Relaxed crystal structures

Ge2Te3 (P-1), relaxed in r2SCAN:
{"group": "P-1", "cell": {"a": 7.603, "b": 7.654, "c": 7.927, "alpha": 67.4, "beta": 116.55, "gamma": 109.82}, "sites": [["Ge", "2i", 0.7621, 0.4942, 0.9343], ["Ge", "2i", 0.4542, 0.8018, 0.9412], ["Te", "2i", 0.0622, 0.5755, 0.2424], ["Te", "2i", 0.7429, 0.9193, 0.2364], ["Te", "2i", 0.4506, 0.2468, 0.3122]]}
